Relaxed crystal structures

InSbSe4 (P2/m), relaxed in r2SCAN+rVV10:
{"group": "P2/m", "cell": {"a": 6.118, "b": 3.83, "c": 6.658, "beta": 90.67}, "sites": [["In", "1a", 0, 0, 0], ["Sb", "1f", 0, 0.5, 0.5], ["Se", "2m", 0.2609, 0, 0.6635], ["Se", "2n", 0.2572, 0.5, 0.1775]]}

Pb4InTe5 (I4/mmm), relaxed in r2SCAN+rVV10:
{"group": "I4/mmm", "cell": {"a": 4.546, "c": 32.303}, "sites": [["Pb", "4e", 0, 0, 0.1988], ["Pb", "4e", 0, 0, 0.3996], ["In", "2a", 0, 0, 0], ["Te", "2b", 0, 0, 0.5], ["Te", "4e", 0, 0, 0.098], ["Te", "4e", 0, 0, 0.2996]]}

ZnIn2S4 (P-3m1), relaxed in r2SCAN+rVV10:
{"group": "P-3m1", "cell": {"a": 3.883, "c": 24.776}, "sites": [["Zn", "2d", "1/3", "2/3", 0.0421], ["In", "2c", 0, 0, 0.2316], ["In", "2d", "1/3", "2/3", 0.6068], ["S", "2d", "1/3", "2/3", 0.1835], ["S", "2d", "1/3", "2/3", 0.4388], ["S", "2d", "1/3", "2/3", 0.703], ["S", "2d", "1/3", "2/3", 0.9384]]}

ZnIn2S4 (P3m1), relaxed in r2SCAN+rVV10:
{"group": "P3m1", "cell": {"a": 3.874, "c": 12.22}, "sites": [["Zn", "1b", "1/3", "2/3", 0.188], ["In", "1a", 0, 0, 0.4996], ["In", "1c", "2/3", "1/3", 0.8247], ["S", "1b", "1/3", "2/3", 0.3971], ["S", "1b", "1/3", "2/3", 0.9112], ["S", "1c", "2/3", "1/3", 0.6252], ["S", "1c", "2/3", "1/3", 0.1459]]}

InGaTe2 (I4/mcm), relaxed in optB86b-vdW:
{"group": "I4/mcm", "cell": {"a": 8.368, "c": 6.792}, "sites": [["In", "4a", 0, 0, 0.25], ["Ga", "4b", 0, 0.5, 0.25], ["Te", "8h", 0.1756, 0.6756, 0]]}

Cs2HgInBr6 (Fm-3m), relaxed in r2SCAN+rVV10:
{"group": "Fm-3m", "cell": {"a": 11.165}, "sites": [["Cs", "8c", 0.25, 0.25, 0.25], ["Hg", "4a", 0, 0, 0], ["In", "4b", 0.5, 0.5, 0.5], ["Br", "24e", 0.257, 0, 0]]}

Cs2MgInBr6 (Fm-3m), relaxed in r2SCAN+rVV10:
{"group": "Fm-3m", "cell": {"a": 10.998}, "sites": [["Cs", "8c", 0.25, 0.25, 0.25], ["Mg", "4a", 0, 0, 0], ["In", "4b", 0.5, 0.5, 0.5], ["Br", "24e", 0.2424, 0, 0]]}

BaSrBiInO6 (F-43m), relaxed in r2SCAN+rVV10:
{"group": "F-43m", "cell": {"a": 8.369}, "sites": [["Ba", "4a", 0, 0, 0], ["Sr", "4b", 0.5, 0.5, 0.5], ["Bi", "4c", 0.25, 0.25, 0.25], ["In", "4d", 0.75, 0.75, 0.75], ["O", "24g", 0.0027, 0.25, 0.25]]}

Zn3In2S6 (P3m1), relaxed in r2SCAN+rVV10:
{"group": "P3m1", "cell": {"a": 3.859, "c": 18.157}, "sites": [["Zn", "1a", 0, 0, 0], ["Zn", "1a", 0, 0, 0.4221], ["Zn", "1b", "1/3", "2/3", 0.5892], ["In", "1b", "1/3", "2/3", 0.1845], ["In", "1c", "2/3", "1/3", 0.7957], ["S", "1a", 0, 0, 0.2401], ["S", "1a", 0, 0, 0.556], ["S", "1a", 0, 0, 0.8764], ["S", "1b", "1/3", "2/3", 0.0461], ["S", "1b", "1/3", "2/3", 0.3847], ["S", "1b", "1/3", "2/3", 0.7232]]}

CdIn2Se2S2 (F-43m), relaxed in r2SCAN+rVV10:
{"group": "F-43m", "cell": {"a": 11.136}, "sites": [["Cd", "4a", 0, 0, 0], ["Cd", "4c", 0.25, 0.25, 0.25], ["In", "16e", 0.6217, 0.6217, 0.6217], ["Se", "16e", 0.8661, 0.8661, 0.8661], ["S", "16e", 0.3847, 0.3847, 0.3847]]}

InSn2Te3 (P-3m1), relaxed in r2SCAN+rVV10:
{"group": "P-3m1", "cell": {"a": 4.429, "c": 10.91}, "sites": [["In", "1a", 0, 0, 0], ["Sn", "2d", "1/3", "2/3", 0.3309], ["Te", "1b", 0, 0, 0.5], ["Te", "2d", "1/3", "2/3", 0.8352]]}

InGe2SbTe5 (P3m1), relaxed in r2SCAN+rVV10:
{"group": "P3m1", "cell": {"a": 4.204, "c": 17.484}, "sites": [["In", "1a", 0, 0, 0], ["Ge", "1b", "1/3", "2/3", 0.217], ["Ge", "1b", "1/3", "2/3", 0.5499], ["Sb", "1c", "2/3", "1/3", 0.774], ["Te", "1a", 0, 0, 0.2978], ["Te", "1a", 0, 0, 0.6736], ["Te", "1b", "1/3", "2/3", 0.8893], ["Te", "1c", "2/3", "1/3", 0.09], ["Te", "1c", "2/3", "1/3", 0.4694]]}
